Relaxed crystal structures

Li6Ca3Sn5 (Immm), relaxed in r2SCAN:
{"group": "Immm", "cell": {"a": 4.703, "b": 10.065, "c": 13.647}, "sites": [["Li", "4g", 0, 0.3312, 0], ["Li", "8l", 0, 0.2128, 0.3585], ["Ca", "2b", 0, 0.5, 0.5], ["Ca", "4j", 0.5, 0, 0.2911], ["Sn", "2c", 0.5, 0.5, 0], ["Sn", "8l", 0, 0.1395, 0.1478]]}

Li2Sr3Sn5 (P4/mbm), relaxed in r2SCAN:
{"group": "P4/mbm", "cell": {"a": 11.049, "c": 4.538}, "sites": [["Li", "4g", 0.1142, 0.6142, 0], ["Sr", "2a", 0, 0, 0], ["Sr", "4g", 0.3216, 0.8216, 0], ["Sn", "2c", 0, 0.5, 0.5], ["Sn", "8j", 0.0709, 0.773, 0.5]]}

Ca5Sn2Bi (I4/mcm), relaxed in r2SCAN:
{"group": "I4/mcm", "cell": {"a": 8.178, "c": 15.223}, "sites": [["Ca", "4c", 0, 0, 0], ["Ca", "16l", 0.1671, 0.6671, 0.1439], ["Sn", "8h", 0.3727, 0.8727, 0], ["Bi", "4a", 0, 0, 0.25]]}

Li2Ca6Tl (Fmmm), relaxed in r2SCAN:
{"group": "Fmmm", "cell": {"a": 5.49, "b": 13.594, "c": 16.528}, "sites": [["Li", "8i", 0, 0, 0.3334], ["Ca", "8h", 0, 0.3602, 0], ["Ca", "16m", 0, 0.1451, 0.1632], ["Tl", "4a", 0, 0, 0]]}

Li2Ca6Tl (P-62m), relaxed in r2SCAN:
{"group": "P-62m", "cell": {"a": 9.184, "c": 4.429}, "sites": [["Ca", "3f", 0.2518, 0, 0], ["Ca", "3g", 0.6048, 0, 0.5], ["Li", "2c", "1/3", "2/3", 0], ["Tl", "1b", 0, 0, 0.5]]}

CaMg4Sn2 (P42/mnm), relaxed in r2SCAN:
{"group": "P4_2/mnm", "cell": {"a": 8.817, "c": 4.558}, "sites": [["Ca", "2a", 0, 0, 0], ["Mg", "8i", 0.1552, 0.5924, 0], ["Sn", "4f", 0.2924, 0.2924, 0]]}

Li3Ca2 (Fdd2), relaxed in r2SCAN:
{"group": "Fdd2", "cell": {"a": 11.221, "b": 16.474, "c": 6.496}, "sites": [["Li", "8a", 0, 0, 0], ["Li", "16b", 0.0731, 0.1183, 0.3113], ["Ca", "16b", 0.0784, 0.1989, 0.8096]]}

Li3Ca2 (R-3m), relaxed in r2SCAN:
{"group": "R-3m", "cell": {"a": 6.137, "c": 41.782}, "sites": [["Li", "3a", 0, 0, 0], ["Li", "6c", 0, 0, 0.464], ["Li", "18h", 0.167, 0.833, 0.0623], ["Ca", "6c", 0, 0, 0.3194], ["Ca", "6c", 0, 0, 0.2303], ["Ca", "6c", 0, 0, 0.1408]]}

CaMg4Sn2 (R-3m), relaxed in r2SCAN:
{"group": "R-3m", "cell": {"a": 4.907, "c": 24.86}, "sites": [["Ca", "3a", 0, 0, 0], ["Mg", "6c", 0, 0, 0.4357], ["Mg", "6c", 0, 0, 0.1413], ["Sn", "6c", 0, 0, 0.26]]}

Li2Sr3Sn5 (Cmcm), relaxed in r2SCAN:
{"group": "Cmcm", "cell": {"a": 4.786, "b": 53.053, "c": 4.533}, "sites": [["Li", "4c", 0, 0.4338, 0.25], ["Li", "4c", 0, 0.126, 0.25], ["Sr", "4c", 0, 0.0406, 0.25], ["Sr", "4c", 0, 0.3489, 0.25], ["Sr", "4c", 0, 0.7235, 0.25], ["Sn", "4c", 0, 0.4841, 0.25], ["Sn", "4c", 0, 0.5964, 0.25], ["Sn", "4c", 0, 0.9041, 0.25], ["Sn", "4c", 0, 0.1763, 0.25], ["Sn", "4c", 0, 0.7898, 0.25]]}
